Relaxed surfaces of GeZn3Ni4 (Im-3m)

Miller indices refer to the conventional cell with roughly a = 5.7 Å. A slab's termination, or an adsorbate's site, needn't be the most stable one. Unless it was free, the lattice is the bulk crystal's, which may come from another functional.

A (110) slab (3 Ge, 12 Ni and 9 Zn atoms), relaxed in RPBE with the first 12 atoms held:
24
Lattice="5.0733 0 0 -1.6911 4.7831 0 0 0 24.3358" pbc="T T F"
Ge 0 0 5.648
Zn 1.691 2.392 5.638
Ni 2.537 0 5.817
Ni -0.846 2.392 5.817
Ni 0.879 1.243 7.833
Zn 3.425 1.166 7.817
Ni 2.504 3.541 7.833
Zn -0.043 3.618 7.817
Zn 0 0 9.882
Ni 2.537 0 9.882
Ni -0.846 2.392 9.882
Ge 1.691 2.392 9.882
Ni 0.863 1.221 11.94
Ni 2.519 3.562 11.94
Zn 3.391 1.19 11.969
Zn -0.009 3.594 11.969
Ge 0 0 13.918
Zn 1.691 2.392 14.014
Ni 2.537 0 14.072
Ni -0.846 2.392 14.072
Ni 0.764 1.081 15.903
Ni 2.618 3.702 15.903
Zn 3.29 1.261 16.285
Zn 0.093 3.522 16.285

A (110) slab with H added as an adsorbate (9 Ge, 1 H, 36 Ni and 27 Zn atoms), relaxed in RPBE with the first 36 atoms held:
73
Lattice="-6.7644 4.7831 0 -1.6911 -9.5663 0 0 0 24.3358" pbc="T T F"
Ge -3.382 -4.783 5.648
Zn -6.764 -2.392 5.638
Zn -1.691 -2.392 5.638
Ge -5.073 0 5.648
Ge 0 0 5.648
Zn -3.382 2.392 5.638
Ni -2.537 -7.175 5.817
Ni -5.919 -4.783 5.817
Ni -0.846 -4.783 5.817
Ni -4.228 -2.392 5.817
Ni -2.537 0 5.817
Ni -5.919 2.392 5.817
Ni -4.261 -6.026 7.833
Zn -1.734 -5.949 7.817
Zn -5.031 -3.618 7.817
Ni -7.577 -3.541 7.833
Ni -2.504 -3.541 7.833
Ni -5.952 -1.243 7.833
Zn -3.425 -1.166 7.817
Ni -0.879 -1.243 7.833
Zn -6.722 1.166 7.817
Ni -4.195 1.243 7.833
Zn -1.648 1.166 7.817
Zn -5.116 3.618 7.817
Ni -2.537 -7.175 9.882
Ni -5.919 -4.783 9.882
Zn -3.382 -4.783 9.882
Ni -0.846 -4.783 9.882
Ge -6.764 -2.392 9.882
Ni -4.228 -2.392 9.882
Ge -1.691 -2.392 9.882
Zn -5.073 0 9.882
Ni -2.537 0 9.882
Zn 0 0 9.882
Ni -5.919 2.392 9.882
Ge -3.382 2.392 9.882
Ni -4.238 -6.021 11.936
Ni -7.578 -3.571 11.948
Ni -2.504 -3.569 11.936
Ni -5.927 -1.237 11.948
Ni -0.859 -1.244 11.949
Ni -4.191 1.22 11.95
Zn -1.692 -5.982 11.958
Zn -5.049 -3.608 11.96
Zn -3.384 -1.201 11.967
Zn -6.741 1.174 11.966
Zn -1.666 1.176 11.966
Zn -5.073 3.586 11.967
Ge -3.362 -4.804 13.907
Ge -5.048 -0.011 13.912
Ge -6.752 4.754 13.912
Zn -5.039 -7.176 14.038
Zn -6.744 -2.413 14.013
Zn -1.685 -2.432 14.037
Ni -2.511 -7.181 14.062
Ni -5.883 -4.797 14.067
Ni -4.209 -2.429 14.067
Ni -7.602 -0.031 14.062
Ni -2.517 -0.021 14.051
Ni -5.899 2.372 14.051
Ni -7.683 -3.73 15.891
Ni -5.818 -1.091 15.891
Ni -0.754 -1.111 15.898
Ni -4.286 1.069 15.898
Ni -4.11 -5.849 15.961
Ni -2.627 -3.752 15.96
Zn -1.554 -6.086 16.271
Zn -5.182 -3.52 16.268
Zn -3.276 -1.277 16.265
Zn -6.835 1.242 16.261
Zn -1.767 1.234 16.261
Zn -4.971 3.502 16.265
H -3.248 -4.886 17.028

A (110) slab with H added as an adsorbate (9 Ge, 1 H, 36 Ni and 27 Zn atoms), relaxed in RPBE with the first 36 atoms held:
73
Lattice="-6.7644 4.7831 0 -1.6911 -9.5663 0 0 0 24.3358" pbc="T T F"
Zn -1.605 -6.04 5.558
Zn -5.159 -3.526 5.558
Zn -3.296 -1.257 5.558
Zn -6.851 1.257 5.558
Zn -1.777 1.257 5.558
Zn -4.987 3.526 5.558
Ni -4.153 -5.874 5.93
Ni -7.684 -3.692 5.93
Ni -2.611 -3.692 5.93
Ni -5.845 -1.091 5.93
Ni -0.771 -1.091 5.93
Ni -4.302 1.091 5.93
Ni -2.537 -7.175 7.778
Ni -5.919 -4.783 7.778
Ni -0.846 -4.783 7.778
Zn -6.764 -2.392 7.829
Ni -4.228 -2.392 7.778
Zn -1.691 -2.392 7.829
Ni -2.537 0 7.778
Ni -5.919 2.392 7.778
Zn -3.382 2.392 7.829
Ge -3.382 -4.783 7.9
Ge -5.073 0 7.9
Ge 0 0 7.9
Ni -4.228 -5.979 9.882
Zn -1.691 -5.979 9.882
Ni -7.61 -3.587 9.882
Zn -5.073 -3.587 9.882
Ni -2.537 -3.587 9.882
Ni -5.919 -1.196 9.882
Zn -3.382 -1.196 9.882
Ni -0.846 -1.196 9.882
Zn -6.764 1.196 9.882
Ni -4.228 1.196 9.882
Zn -1.691 1.196 9.882
Zn -5.073 3.587 9.882
Ge -6.761 -2.394 11.943
Ge -1.688 -2.394 11.943
Ge -3.381 2.391 11.929
Ni -2.522 -7.159 11.951
Ni -5.932 -4.773 11.964
Zn -3.391 -4.777 11.963
Ni -0.857 -4.802 11.964
Ni -4.214 -2.374 11.964
Zn -5.082 0.007 11.963
Ni -2.547 -0.02 11.951
Zn -0.009 0.006 11.967
Ni -5.933 2.4 11.964
Ni -4.28 -6.022 13.983
Zn -5.021 -3.599 14.008
Ni -7.582 -3.542 14.022
Ni -2.503 -3.537 13.993
Ni -5.955 -1.244 13.993
Ni -0.879 -1.237 14.022
Zn -6.736 1.15 14.008
Zn -1.658 1.173 13.982
Ni -4.205 1.259 13.983
Zn -5.111 3.614 14.027
Zn -1.758 -5.973 14.058
Zn -3.41 -1.134 14.058
Ni -5.833 -4.762 16.011
Ni -0.855 -4.797 16.022
Ni -4.218 -2.378 16.022
Ni -5.91 2.303 16.011
Ni -2.536 -7.332 16.084
Ni -2.388 0.052 16.084
Ge -6.625 4.684 16.129
Ge -3.344 -4.793 16.17
Zn -6.748 -2.394 16.194
Zn -1.683 -2.407 16.194
Ge -5.051 -0.032 16.17
Zn -3.411 2.412 16.163
H -2.014 1.424 17.015

A (110) slab with H added as an adsorbate (9 Ge, 1 H, 36 Ni and 27 Zn atoms), relaxed in RPBE with the first 36 atoms held:
73
Lattice="-6.7644 4.7831 0 -1.6911 -9.5663 0 0 0 24.3358" pbc="T T F"
Zn -1.605 -6.04 5.558
Zn -5.159 -3.526 5.558
Zn -3.296 -1.257 5.558
Zn -6.851 1.257 5.558
Zn -1.777 1.257 5.558
Zn -4.987 3.526 5.558
Ni -4.153 -5.874 5.93
Ni -7.684 -3.692 5.93
Ni -2.611 -3.692 5.93
Ni -5.845 -1.091 5.93
Ni -0.771 -1.091 5.93
Ni -4.302 1.091 5.93
Ni -2.537 -7.175 7.778
Ni -5.919 -4.783 7.778
Ni -0.846 -4.783 7.778
Zn -6.764 -2.392 7.829
Ni -4.228 -2.392 7.778
Zn -1.691 -2.392 7.829
Ni -2.537 0 7.778
Ni -5.919 2.392 7.778
Zn -3.382 2.392 7.829
Ge -3.382 -4.783 7.9
Ge -5.073 0 7.9
Ge 0 0 7.9
Ni -4.228 -5.979 9.882
Zn -1.691 -5.979 9.882
Ni -7.61 -3.587 9.882
Zn -5.073 -3.587 9.882
Ni -2.537 -3.587 9.882
Ni -5.919 -1.196 9.882
Zn -3.382 -1.196 9.882
Ni -0.846 -1.196 9.882
Zn -6.764 1.196 9.882
Ni -4.228 1.196 9.882
Zn -1.691 1.196 9.882
Zn -5.073 3.587 9.882
Ge -6.765 -2.388 11.94
Ni -4.232 -2.396 11.947
Ge -1.691 -2.392 11.933
Ni -5.914 2.396 11.947
Ge -3.382 2.388 11.94
Zn -1.691 -9.563 11.972
Ni -2.537 -7.175 11.954
Ni -5.919 -4.783 11.973
Zn -3.383 -4.786 11.972
Ni -0.847 -4.785 11.957
Zn -5.073 0 11.976
Ni -2.535 0.001 11.957
Zn -3.332 -8.397 14.022
Ni -4.263 -6.037 14.021
Zn -1.741 -5.952 14.022
Zn -5.019 -3.61 14.014
Ni -7.575 -3.53 14.021
Ni -2.478 -3.535 14.001
Ni -5.973 -1.251 14.016
Zn -3.444 -1.173 14.004
Ni -0.904 -1.248 14.001
Zn -6.702 1.173 14.004
Ni -4.173 1.251 14.016
Zn -5.127 3.61 14.014
Ni -5.919 -4.783 16
Ni -4.236 -2.375 16.027
Ni -7.595 0.034 15.996
Ni -2.552 -0.034 15.996
Ni -5.91 2.375 16.027
Ni -2.537 -7.175 16.094
Ge -3.394 -4.759 16.14
Ge -6.752 4.759 16.14
Zn -5.066 -7.176 16.219
Zn -6.772 -2.39 16.219
Zn -1.691 -2.392 16.216
Ge -5.073 0 16.193
H -2.537 -7.175 17.582

A (110) slab with S added as an adsorbate (9 Ge, 36 Ni, 1 S and 27 Zn atoms), relaxed in RPBE with the first 36 atoms held:
73
Lattice="-6.7644 4.7831 0 -1.6911 -9.5663 0 0 0 24.3358" pbc="T T F"
Ge -3.382 -4.783 5.648
Zn -6.764 -2.392 5.638
Zn -1.691 -2.392 5.638
Ge -5.073 0 5.648
Ge 0 0 5.648
Zn -3.382 2.392 5.638
Ni -2.537 -7.175 5.817
Ni -5.919 -4.783 5.817
Ni -0.846 -4.783 5.817
Ni -4.228 -2.392 5.817
Ni -2.537 0 5.817
Ni -5.919 2.392 5.817
Ni -4.261 -6.026 7.833
Zn -1.734 -5.949 7.817
Zn -5.031 -3.618 7.817
Ni -7.577 -3.541 7.833
Ni -2.504 -3.541 7.833
Ni -5.952 -1.243 7.833
Zn -3.425 -1.166 7.817
Ni -0.879 -1.243 7.833
Zn -6.722 1.166 7.817
Ni -4.195 1.243 7.833
Zn -1.648 1.166 7.817
Zn -5.116 3.618 7.817
Ni -2.537 -7.175 9.882
Ni -5.919 -4.783 9.882
Zn -3.382 -4.783 9.882
Ni -0.846 -4.783 9.882
Ge -6.764 -2.392 9.882
Ni -4.228 -2.392 9.882
Ge -1.691 -2.392 9.882
Zn -5.073 0 9.882
Ni -2.537 0 9.882
Zn 0 0 9.882
Ni -5.919 2.392 9.882
Ge -3.382 2.392 9.882
Ni -4.234 -5.988 11.944
Ni -7.604 -3.579 11.944
Ni -5.937 -1.221 11.909
Ni -4.21 1.221 11.909
Zn -1.697 -5.97 11.97
Zn -5.063 -3.59 11.97
Ni -2.515 -3.557 11.953
Zn -3.39 -1.19 11.966
Ni -0.867 -1.226 11.953
Zn -6.757 1.19 11.966
Zn -1.685 1.187 11.97
Zn -5.084 3.59 11.97
Ge -3.363 -4.756 13.937
Ge -5.073 0 13.879
Ge -0.019 -0.027 13.937
Zn -5.071 -7.172 13.977
Zn -6.766 -2.394 13.977
Ni -2.537 -7.175 14.052
Ni -5.919 -4.783 14.052
Ni -4.219 -2.372 14.081
Zn -1.691 -2.392 14.054
Ni -7.594 0.015 14.081
Ni -2.552 -0.015 14.081
Ni -5.927 2.372 14.081
Ni -4.153 -5.873 15.875
Ni -7.684 -3.693 15.875
Ni -5.844 -1.089 15.853
Ni -4.303 1.089 15.853
Ni -2.643 -3.738 16.012
Ni -0.739 -1.045 16.012
Zn -3.483 -8.274 16.248
Zn -1.591 -6.076 16.248
Zn -6.64 -6.041 16.248
Zn -5.198 -3.525 16.248
Zn -3.384 -1.195 16.344
Zn -6.763 1.195 16.344
S -1.691 -2.392 17.584

A (110) slab with S added as an adsorbate (9 Ge, 36 Ni, 1 S and 27 Zn atoms), relaxed in RPBE with the first 36 atoms held:
73
Lattice="-6.7644 4.7831 0 -1.6911 -9.5663 0 0 0 24.3358" pbc="T T F"
Ge -3.382 -4.783 5.648
Zn -6.764 -2.392 5.638
Zn -1.691 -2.392 5.638
Ge -5.073 0 5.648
Ge 0 0 5.648
Zn -3.382 2.392 5.638
Ni -2.537 -7.175 5.817
Ni -5.919 -4.783 5.817
Ni -0.846 -4.783 5.817
Ni -4.228 -2.392 5.817
Ni -2.537 0 5.817
Ni -5.919 2.392 5.817
Ni -4.261 -6.026 7.833
Zn -1.734 -5.949 7.817
Zn -5.031 -3.618 7.817
Ni -7.577 -3.541 7.833
Ni -2.504 -3.541 7.833
Ni -5.952 -1.243 7.833
Zn -3.425 -1.166 7.817
Ni -0.879 -1.243 7.833
Zn -6.722 1.166 7.817
Ni -4.195 1.243 7.833
Zn -1.648 1.166 7.817
Zn -5.116 3.618 7.817
Ni -2.537 -7.175 9.882
Ni -5.919 -4.783 9.882
Zn -3.382 -4.783 9.882
Ni -0.846 -4.783 9.882
Ge -6.764 -2.392 9.882
Ni -4.228 -2.392 9.882
Ge -1.691 -2.392 9.882
Zn -5.073 0 9.882
Ni -2.537 0 9.882
Zn 0 0 9.882
Ni -5.919 2.392 9.882
Ge -3.382 2.392 9.882
Ni -4.334 -5.923 11.95
Ni -7.672 -3.494 11.935
Ni -2.625 -3.506 11.95
Ni -6.027 -1.168 11.935
Ni -0.974 -1.175 11.94
Ni -4.29 1.31 11.94
Zn -3.458 -8.297 11.963
Zn -1.797 -5.904 11.967
Zn -5.154 -3.53 11.967
Zn -3.49 -1.118 11.967
Zn -6.859 1.243 11.963
Zn -5.182 3.663 11.967
Ge -5.242 0.143 13.885
Ge -0.191 0.112 13.885
Zn -5.268 -6.997 14.035
Ge -3.572 -4.649 13.992
Zn -1.923 -2.267 14.035
Zn -6.973 -2.244 14.016
Ni -2.735 0.179 14.042
Ni -6.154 2.518 14.042
Ni -2.738 -6.996 14.081
Ni -1.081 -4.653 14.081
Ni -6.116 -4.626 14.066
Ni -4.441 -2.258 14.066
Ni -8 -3.557 15.864
Ni -1.066 -0.883 15.885
Ni -6.077 -0.838 15.864
Ni -4.596 1.3 15.885
Ni -4.519 -5.634 16.029
Ni -2.959 -3.428 16.029
Zn -5.531 -3.264 16.261
Zn -3.579 -1.005 16.274
Zn -2.074 1.45 16.251
Zn -7.131 1.472 16.251
Zn -5.319 3.709 16.274
Zn -1.756 -5.933 16.353
S -3.307 -4.836 17.716

A (110) slab with S added as an adsorbate (9 Ge, 36 Ni, 1 S and 27 Zn atoms), relaxed in RPBE with the first 36 atoms held:
73
Lattice="-6.7644 4.7831 0 -1.6911 -9.5663 0 0 0 24.3358" pbc="T T F"
Ge -3.382 -4.783 5.648
Zn -6.764 -2.392 5.638
Zn -1.691 -2.392 5.638
Ge -5.073 0 5.648
Ge 0 0 5.648
Zn -3.382 2.392 5.638
Ni -2.537 -7.175 5.817
Ni -5.919 -4.783 5.817
Ni -0.846 -4.783 5.817
Ni -4.228 -2.392 5.817
Ni -2.537 0 5.817
Ni -5.919 2.392 5.817
Ni -4.261 -6.026 7.833
Zn -1.734 -5.949 7.817
Zn -5.031 -3.618 7.817
Ni -7.577 -3.541 7.833
Ni -2.504 -3.541 7.833
Ni -5.952 -1.243 7.833
Zn -3.425 -1.166 7.817
Ni -0.879 -1.243 7.833
Zn -6.722 1.166 7.817
Ni -4.195 1.243 7.833
Zn -1.648 1.166 7.817
Zn -5.116 3.618 7.817
Ni -2.537 -7.175 9.882
Ni -5.919 -4.783 9.882
Zn -3.382 -4.783 9.882
Ni -0.846 -4.783 9.882
Ge -6.764 -2.392 9.882
Ni -4.228 -2.392 9.882
Ge -1.691 -2.392 9.882
Zn -5.073 0 9.882
Ni -2.537 0 9.882
Zn 0 0 9.882
Ni -5.919 2.392 9.882
Ge -3.382 2.392 9.882
Ni -4.245 -6.003 11.942
Ni -7.593 -3.563 11.942
Ni -2.521 -3.566 11.928
Ni -5.922 -1.201 11.937
Ni -0.861 -1.217 11.928
Ni -4.224 1.201 11.937
Zn -1.69 -5.969 11.972
Zn -5.064 -3.583 11.972
Zn -3.389 -1.191 11.97
Zn -6.757 1.191 11.97
Zn -1.692 1.186 11.972
Zn -5.082 3.583 11.972
Ge -3.381 -4.781 13.912
Ge -0.001 -0.002 13.912
Ni -2.537 -7.175 14.049
Ni -5.919 -4.783 14.049
Zn -6.752 -2.374 13.995
Zn -1.691 -2.392 13.987
Ge -5.073 0 13.994
Zn -3.395 2.374 13.995
Ni -4.22 -2.357 14.086
Ni -7.58 0.019 14.086
Ni -2.566 -0.019 14.086
Ni -5.927 2.357 14.086
Ni -4.168 -5.894 15.871
Ni -7.67 -3.672 15.871
Ni -2.602 -3.68 15.878
Ni -0.78 -1.103 15.878
Ni -5.904 -1.174 16.002
Ni -4.243 1.174 16.002
Zn -3.415 -8.314 16.261
Zn -6.7 -5.991 16.261
Zn -1.658 -6.035 16.261
Zn -5.137 -3.575 16.261
Zn -3.272 -1.274 16.36
Zn -6.875 1.274 16.36
S -5.073 0 17.697
